Relaxed point defects in YLaTeSiO4 (Pbcm)

Each is one defect in a periodic cell, named by the atoms that it adds and removes. Nearby atoms may have rearranged, and its site needn't be the most stable one. Unless it was free, the lattice is the bulk crystal's, which may come from another functional.

One interstitial H atom (HLa8O32Si8Te8Y8, charge +1), loosely relaxed in r2SCAN:
65
Lattice="6.4639 -7.1665 0 -6.4639 -7.1665 0 0 0 -10.8696" pbc="T T T"
Si 0.721 -12.532 -10.854
Si -0.716 -8.958 -10.861
Si 0.718 -5.379 -10.868
La -3.954 -8.974 -10.848
La 2.492 -8.978 -10.792
La -2.499 -5.416 -10.775
La 3.961 -5.388 -10.848
O -1.671 -10.193 -10.395
O -4.79 -6.606 -10.395
O 1.673 -6.613 -10.399
O -1.677 -3.029 -10.409
O -0.281 -12.365 -9.554
O 0.276 -8.778 -9.552
O -0.271 -5.193 -9.557
O 0.277 -1.613 -9.569
Te 2.58 -11.149 -8.144
Y -0.71 -10.45 -8.145
Te -2.575 -7.581 -8.147
Te 3.887 -7.581 -8.146
Y -5.772 -6.864 -8.145
Y 0.714 -6.852 -8.145
Te 2.578 -3.989 -8.145
Y -0.689 -3.268 -8.145
O -0.28 -12.365 -6.736
O 0.277 -8.777 -6.74
O -0.271 -5.194 -6.734
O 0.277 -1.612 -6.723
O -1.671 -10.193 -5.896
O -4.789 -6.606 -5.896
O 1.674 -6.613 -5.891
O -1.676 -3.031 -5.882
La 2.492 -8.981 -5.495
La -2.502 -5.416 -5.518
Si 0.722 -12.533 -5.436
La -3.956 -8.977 -5.44
Si -0.716 -8.958 -5.431
Si 0.717 -5.38 -5.422
La 3.961 -5.386 -5.447
Si -0.718 -1.797 -5.419
O 1.67 -11.293 -4.98
O -1.679 -7.726 -4.974
O 1.682 -4.154 -4.952
O 4.786 -7.741 -4.935
O -0.27 -12.714 -4.126
O 0.279 -9.128 -4.124
O -0.274 -5.557 -4.115
O 0.268 -1.983 -4.104
Y 0.644 -11.027 -2.711
Te -2.59 -10.322 -2.71
H 3.668 -8.718 -2.706
Y -0.717 -7.46 -2.711
Y 5.858 -7.407 -2.711
Te 2.618 -6.771 -2.709
Te -3.839 -6.665 -2.709
Y 0.734 -3.879 -2.711
Te -2.617 -3.307 -2.71
O -0.27 -12.713 -1.296
O 0.28 -9.127 -1.298
O -0.272 -5.556 -1.306
O 0.27 -1.982 -1.317
O 4.786 -7.74 -0.487
O 1.683 -4.153 -0.47
O 1.67 -11.293 -0.441
O -1.678 -7.726 -0.449
Si -0.717 -1.796 -0.004

One interstitial H atom (HLa8O32Si8Te8Y8, charge -1), loosely relaxed in r2SCAN:
65
Lattice="6.4639 -7.1665 0 -6.4639 -7.1665 0 0 0 -10.8696" pbc="T T T"
Si -0.715 -1.828 -10.855
O 1.771 -6.641 -10.466
La -2.488 -5.368 -10.509
O -1.675 -10.164 -10.411
O -4.8 -6.584 -10.372
O -1.644 -3.066 -10.337
O -0.352 -12.401 -9.602
O 0.233 -8.68 -9.571
O -0.149 -5.275 -9.585
O 0.31 -1.614 -9.584
Te 2.191 -10.982 -8.153
Y -0.762 -10.41 -8.156
Te -2.682 -7.663 -8.155
Te 3.897 -7.63 -8.155
Y -5.814 -6.859 -8.154
Y 0.815 -6.869 -8.154
H -1.976 -4.822 -8.156
Te 2.6 -4.054 -8.154
Y -0.545 -3.359 -8.155
O -0.349 -12.406 -6.704
O 0.234 -8.681 -6.739
O -0.149 -5.272 -6.724
O 0.311 -1.615 -6.726
O -1.643 -3.066 -5.973
O -1.673 -10.166 -5.9
O -4.796 -6.585 -5.932
O 1.771 -6.64 -5.843
La -2.487 -5.365 -5.8
Si -0.715 -1.828 -5.456
Si 0.693 -12.548 -5.428
La 2.498 -8.986 -5.424
La -3.967 -8.94 -5.382
Si -0.736 -8.915 -5.438
Si 0.779 -5.431 -5.387
La 3.973 -5.388 -5.433
O 1.619 -11.297 -4.961
O 4.791 -7.771 -4.982
O -1.724 -7.698 -4.992
O 1.699 -4.162 -4.946
O -0.288 -12.755 -4.116
O 0.251 -9.094 -4.13
O -0.251 -5.597 -4.122
O 0.259 -2.024 -4.135
Y 0.696 -11.058 -2.719
Te -2.572 -10.338 -2.721
Y 5.752 -7.512 -2.72
Y -0.797 -7.429 -2.72
Te 2.627 -6.762 -2.718
Te -3.904 -6.736 -2.717
Y 0.687 -3.921 -2.72
Te -2.591 -3.191 -2.72
O -0.287 -12.754 -1.321
O 0.252 -9.093 -1.31
O -0.251 -5.595 -1.317
O 0.26 -2.023 -1.304
O 1.618 -11.295 -0.476
O 4.79 -7.771 -0.458
O 1.7 -4.163 -0.495
O -1.723 -7.696 -0.448
La -3.967 -8.938 -0.054
Si 0.779 -5.431 -0.052
Si 0.692 -12.545 -0.007
La 2.497 -8.984 -0.01
Si -0.736 -8.914 -0.004
La 3.974 -5.39 -0.014

One interstitial H atom (HLa8O32Si8Te8Y8, atomic moments summing to 0.6 μB), relaxed in r2SCAN:
65
Lattice="6.4639 -7.1665 0 -6.4639 -7.1665 0 0 0 -10.8696" pbc="T T T"
Si 0.726 -5.393 -10.865
Si -0.701 -1.795 -10.863
La -3.963 -8.959 -10.846
Si -0.744 -8.935 -10.842
La -2.501 -5.38 -10.837
La 3.964 -5.383 -10.839
O -1.686 -10.181 -10.386
O -4.789 -6.586 -10.404
O 1.689 -6.625 -10.406
O -1.654 -3.029 -10.395
O -0.267 -12.336 -9.563
O 0.272 -8.764 -9.557
O -0.265 -5.209 -9.561
O 0.286 -1.6 -9.554
Te 2.58 -11.151 -8.149
Y -0.701 -10.435 -8.148
Te -2.596 -7.578 -8.149
Te 3.884 -7.608 -8.15
Y 0.736 -6.872 -8.148
Y -5.755 -6.842 -8.147
Te 2.584 -4.01 -8.147
Y -0.691 -3.277 -8.149
O -0.266 -12.336 -6.733
O 0.274 -8.764 -6.741
O -0.264 -5.209 -6.735
O 0.288 -1.598 -6.746
O -1.683 -10.183 -5.91
O -4.787 -6.584 -5.891
O 1.692 -6.623 -5.889
O -1.652 -3.029 -5.905
Si -0.74 -8.936 -5.454
La -2.5 -5.378 -5.463
La 3.965 -5.383 -5.459
Si 0.72 -12.521 -5.42
La -3.961 -8.958 -5.447
La 2.5 -8.964 -5.357
Si 0.726 -5.393 -5.43
Si -0.7 -1.793 -5.438
O -1.712 -7.712 -4.994
O 4.801 -7.737 -4.959
O 1.686 -4.16 -4.963
O 1.669 -11.286 -4.93
O -0.291 -12.719 -4.132
O 0.225 -9.108 -4.137
O -0.256 -5.589 -4.123
O 0.311 -1.969 -4.142
Y 0.601 -11.017 -2.711
Te -2.581 -10.326 -2.714
H 2.242 -9.592 -2.689
Y -0.739 -7.464 -2.714
Y 5.797 -7.472 -2.714
Te 2.628 -6.753 -2.711
Te -3.88 -6.736 -2.713
Y 0.778 -3.918 -2.713
Te -2.352 -3.266 -2.72
O -0.291 -12.72 -1.293
O 0.221 -9.107 -1.29
O -0.256 -5.589 -1.303
O 0.311 -1.972 -1.287
O 1.67 -11.288 -0.497
O 4.802 -7.737 -0.473
O 1.688 -4.163 -0.464
O -1.714 -7.71 -0.433
La 2.497 -8.963 -0.076
Si 0.719 -12.522 -0.005
